Relaxed surfaces of V3TaO10 (P4/n)

Miller indices refer to the conventional cell with roughly a = 6.4 Å, c = 8.1 Å. A slab's termination, or an adsorbate's site, needn't be the most stable one. Unless it was free, the lattice is the bulk crystal's, which may come from another functional.

A (001) slab (40 O, 4 Ta and 12 V atoms), relaxed in r2SCAN+rVV10 with the first 30 atoms held:
56
Lattice="6.4638 0 0 0 6.4638 0 0 0 33.0855" pbc="T T F"
Ta 4.848 4.848 13.07
O 1.616 1.616 13.195
O 5.268 0.276 13.443
O 4.428 2.955 13.443
O 0.276 4.428 13.443
O 2.955 5.268 13.443
V 4.848 1.616 14.399
V 1.616 4.848 14.399
O 3.508 1.196 15.355
O 6.187 2.036 15.355
O 2.036 3.508 15.355
O 1.196 6.187 15.355
O 4.848 4.848 15.603
Ta 1.616 1.616 15.729
V 4.848 4.848 17.221
O 5.113 0.23 17.509
O 1.616 1.616 17.482
O 4.583 3.002 17.509
O 0.23 4.583 17.509
O 3.002 5.113 17.509
V 4.848 1.616 18.476
V 1.616 4.848 18.476
O 3.462 1.351 19.443
O 6.234 1.881 19.443
O 1.881 3.462 19.443
O 1.351 6.234 19.443
O 4.848 4.848 19.47
V 1.616 1.616 19.731
Ta 4.848 4.848 21.223
O 1.616 1.616 21.349
O 4.848 4.848 7.385
V 4.848 4.848 8.94
O 5.057 0.252 9.238
O 4.639 2.98 9.238
O 0.252 4.639 9.238
O 2.98 5.057 9.238
V 4.848 1.616 10.211
V 1.616 4.848 10.211
O 3.413 1.398 11.153
O 6.282 1.834 11.153
O 1.834 3.413 11.153
O 1.398 6.282 11.153
O 4.848 4.848 11.321
V 1.616 1.616 11.592
O 5.23 0.241 21.752
O 4.465 2.991 21.752
O 0.241 4.465 21.752
O 2.991 5.23 21.752
V 4.848 1.616 22.701
V 1.616 4.848 22.701
O 3.531 1.226 23.684
O 6.165 2.006 23.684
O 2.006 3.531 23.684
O 1.226 6.165 23.684
Ta 1.616 1.616 24.112
O 1.616 1.616 25.816

A (101) slab (60 O, 6 Ta and 18 V atoms), relaxed in r2SCAN+rVV10:
84
Lattice="6.4638 0 0 0 10.4047 0 0 0 31.1321" pbc="T T F"
O 4.818 8.33 7.244
O 4.821 1.43 7.495
O 3.066 2.938 8.536
V 4.805 2.399 8.733
O 0.154 2.705 8.779
O 1.419 5.073 8.815
V 4.873 8.714 8.757
O 6.421 9.619 9.025
V 1.599 3.562 9.246
O 3.234 9.369 9.199
O 5.089 7.244 9.667
O 4.857 4.332 9.772
Ta 1.561 9.692 10.018
O 4.63 1.322 10.145
O 2.92 6.18 10.847
O 1.626 0.797 10.918
Ta 4.846 5.724 10.855
O 1.82 3.466 11.048
O 1.325 8.362 11.33
O 0.267 5.778 11.426
V 1.631 6.698 11.788
V 4.865 1.347 11.865
O 6.226 2.313 12.205
O 5.143 10.147 12.292
V 1.628 2.488 12.484
O 4.828 7.52 12.506
O 3.448 1.973 12.583
O 4.476 4.74 12.571
O 2.024 6.49 13.405
O 3.02 9.171 13.508
O 1.616 3.629 13.645
V 4.843 8.728 13.589
O 1.34 0.921 13.726
O 0.227 8.813 13.91
V 4.847 4.577 14.219
V 1.607 9.776 14.27
O 6.202 5.542 14.561
O 5.208 2.971 14.681
O 4.849 0.142 14.945
Ta 1.619 5.565 15.142
O 4.597 7.805 15.14
O 3.529 5.081 15.164
Ta 4.845 1.556 15.99
O 2.935 2.04 15.968
O 1.866 9.721 15.992
O 1.615 6.979 16.187
O 1.255 4.15 16.451
O 0.262 1.579 16.571
V 1.616 2.544 16.914
V 4.857 7.749 16.862
O 6.237 8.712 17.222
O 5.124 6.2 17.406
O 4.848 3.492 17.487
V 1.621 8.798 17.543
O 3.443 8.355 17.624
O 4.44 0.631 17.727
O 3.016 5.148 18.549
O 1.988 2.381 18.561
V 4.836 4.633 18.648
O 1.636 10.005 18.626
O 1.321 7.379 18.84
O 0.238 4.808 18.927
V 4.833 0.423 19.344
V 1.599 5.774 19.267
O 6.197 1.343 19.707
O 5.138 9.163 19.802
O 4.644 3.655 20.084
O 4.838 6.324 20.214
O 3.544 0.941 20.285
Ta 1.618 1.396 20.278
O 1.833 5.799 20.987
Ta 4.903 7.833 21.114
O 1.607 2.789 21.36
O 1.375 10.282 21.465
V 4.865 3.559 21.886
O 3.23 8.156 21.934
O 0.043 7.907 22.107
O 5.044 2.047 22.317
O 6.31 4.415 22.353
V 1.659 4.722 22.399
V 1.591 8.812 22.376
O 3.398 4.183 22.596
O 1.643 5.691 23.637
O 1.646 9.195 23.888

A (102) slab (80 O, 8 Ta and 24 V atoms), relaxed in r2SCAN+rVV10 with the first 75 atoms held:
112
Lattice="6.4638 0 0 0 15.284 0 0 0 32.6455" pbc="T T F"
O 4.848 14.001 11.716
O 2.036 12.735 12.22
O 5.113 1.294 12.343
O 1.881 5.06 12.255
O 5.268 8.982 12.327
V 4.848 2.983 12.421
V 4.848 10.625 12.421
Ta 4.848 7.182 13.021
O 6.187 11.49 13.006
O 6.234 3.723 13.098
O 2.955 7.737 13.113
V 4.848 14.863 13.084
O 3.002 15.241 13.186
O 3.462 3.275 13.381
V 1.616 3.652 13.483
O 3.508 10.779 13.454
Ta 1.616 11.334 13.546
O 0.23 14.793 13.469
O 0.276 7.026 13.561
V 1.616 0.249 14.145
V 1.616 7.891 14.145
O 1.351 1.938 14.224
O 1.196 9.534 14.239
O 4.428 5.78 14.346
O 4.583 13.456 14.312
O 1.616 4.515 14.851
O 4.848 0.779 14.986
O 1.616 12.269 15.029
O 4.848 8.533 15.164
O 2.036 7.268 15.668
O 1.881 14.876 15.703
O 5.268 3.514 15.775
O 5.113 11.111 15.791
V 4.848 5.157 15.869
V 4.848 12.799 15.869
Ta 4.848 1.715 16.469
O 6.187 6.023 16.454
V 4.848 9.396 16.532
O 6.234 13.54 16.546
O 2.955 2.269 16.561
O 3.002 9.774 16.634
O 3.462 13.091 16.829
O 3.508 5.312 16.902
O 0.23 9.326 16.917
V 1.616 13.469 16.931
O 0.276 1.558 17.009
Ta 1.616 5.867 16.994
V 1.616 2.424 17.594
V 1.616 10.066 17.594
O 1.196 4.067 17.688
O 1.351 11.754 17.672
O 4.428 0.313 17.794
O 4.583 7.989 17.76
O 1.616 14.332 18.299
O 4.848 10.596 18.434
O 1.616 6.802 18.477
O 4.848 3.066 18.612
O 2.036 1.801 19.117
O 5.113 5.644 19.239
O 1.881 9.409 19.151
O 5.268 13.331 19.224
V 4.848 7.332 19.318
V 4.848 14.974 19.318
O 6.187 0.556 19.902
Ta 4.848 11.531 19.917
V 4.848 3.929 19.98
O 6.234 8.072 19.994
O 2.955 12.086 20.009
O 3.002 4.307 20.082
O 3.462 7.624 20.277
Ta 1.616 0.399 20.442
O 0.23 3.858 20.365
V 1.616 8.002 20.379
O 3.508 15.129 20.35
O 0.276 11.375 20.457
O 4.811 1.079 7.003
O 4.892 11.839 8.047
O 4.827 4.261 8.295
V 4.87 0.973 8.56
O 5.086 14.586 8.974
O 6.412 1.771 9.101
O 3.229 1.465 9.19
Ta 4.834 12.711 9.512
O 2.869 13.096 9.608
V 4.819 4.891 9.736
O 3.126 5.542 9.73
O 0.149 5.212 9.904
Ta 1.55 1.49 10.053
O 0.279 12.525 10.097
V 1.638 5.804 10.674
V 1.614 13.341 10.684
O 4.589 3.452 10.796
O 1.286 15.047 10.758
O 1.448 7.367 10.857
O 4.461 11.237 10.896
O 1.606 2.519 11.477
O 4.85 6.219 11.561
V 1.606 4.631 21.017
O 1.314 6.282 21.099
V 1.631 12.274 21.158
O 1.206 13.948 21.239
O 4.659 2.831 21.371
O 1.626 8.84 21.704
O 1.644 1.435 21.855
O 5.034 0.31 22.523
O 2.065 11.742 22.58
O 1.879 4.166 22.659
V 4.869 1.844 22.865
O 6.367 2.327 23.651
V 1.689 2.743 23.738
O 3.365 2.027 23.771
O 1.689 3.358 25.176

A (112) slab (80 O, 8 Ta and 24 V atoms), relaxed in r2SCAN+rVV10 with the first 64 atoms held:
112
Lattice="9.1412 0 0 0 12.249 0 0 0 31.3569" pbc="T T F"
O 3.53 4.881 12.261
O 8.023 10.906 12.365
O 7.506 1.611 12.616
O 1.492 10.627 12.614
O 6.206 4.437 12.657
O 3.078 7.671 12.658
O 5.688 7.391 12.908
O 1.041 1.168 13.011
O 4.571 9.81 13.378
O 0 3.826 13.535
Ta 4.571 3.909 13.628
V 0 9.984 13.573
O 3.53 0.197 13.877
O 2.935 2.884 14.042
O 8.023 6.208 13.963
O 7.649 8.959 14.102
V 2.285 1.319 14.157
V 6.856 1.319 14.157
O 1.492 5.928 14.213
V 2.285 7.443 14.157
V 6.856 7.443 14.157
O 6.206 12.003 14.272
O 5.612 2.44 14.438
O 1.118 8.679 14.351
V 0 4.902 14.742
Ta 4.571 10.977 14.686
O 0 11.061 14.78
O 4.571 5.076 14.937
O 8.1 1.47 15.303
O 3.453 7.496 15.407
O 1.635 1.027 15.699
O 7.649 4.26 15.701
O 6.063 7.216 15.656
O 2.935 10.449 15.658
O 1.118 3.98 15.95
O 5.612 10.006 16.054
O 0 6.399 16.42
O 4.571 0.415 16.577
V 4.571 6.573 16.615
Ta 0 0.498 16.671
O 8.1 9.036 16.919
O 3.453 2.797 17.005
O 3.078 5.548 17.144
O 7.506 11.722 17.085
V 2.285 4.032 17.2
V 6.856 4.032 17.2
V 2.285 10.157 17.2
V 6.856 10.157 17.2
O 6.063 2.517 17.255
O 1.635 8.592 17.314
O 5.688 5.268 17.394
O 1.041 11.278 17.48
Ta 0 7.567 17.729
V 4.571 1.492 17.784
O 4.571 7.65 17.822
O 0 1.665 17.979
O 3.53 10.308 18.346
O 8.023 4.085 18.449
O 3.078 0.849 18.743
O 1.492 3.805 18.699
O 7.506 7.038 18.7
O 6.206 9.865 18.741
O 5.688 0.569 18.992
O 1.041 6.595 19.096
O 0.191 0.227 7.77
V 0.057 12.129 9.294
O 3.184 4.578 9.545
O 7.861 11.04 9.559
O 1.63 11.503 9.936
O 5.84 4.386 9.966
O 0.921 8.93 9.986
O 8.935 1.315 10.277
O 4.509 7.252 10.541
O 7.498 6.525 10.551
Ta 0.027 7.395 10.743
V 2.449 4.682 10.927
O 1.256 6.027 10.863
O 3.421 9.687 10.914
O 8.237 3.862 10.982
V 1.843 10.128 10.961
V 6.822 4.9 11.071
O 6.044 9.292 11.07
V 6.862 10.827 11.073
O 5.81 12 11.218
O 1.675 3.137 11.258
V 4.631 8.302 11.703
Ta 9.14 2.406 11.779
O 9.077 8.173 12.298
O 4.634 3.302 19.059
Ta 4.572 9.07 19.578
V 9.08 3.173 19.654
O 2.896 8.339 20.099
O 7.902 11.725 20.139
V 6.849 0.649 20.283
O 7.668 2.184 20.287
V 6.89 6.576 20.286
V 2.727 1.348 20.396
O 1.149 1.788 20.443
V 2.122 6.793 20.43
O 5.475 7.614 20.375
O 3.314 5.449 20.494
Ta 4.544 4.081 20.613
O 0.061 4.223 20.816
O 6.214 4.951 20.806
O 4.777 10.161 21.08
O 3.65 2.546 21.371
O 7.872 7.089 21.39
O 2.94 12.222 21.421
O 5.851 0.436 21.797
O 1.386 6.898 21.811
V 4.514 11.595 22.063
O 4.38 11.248 23.587
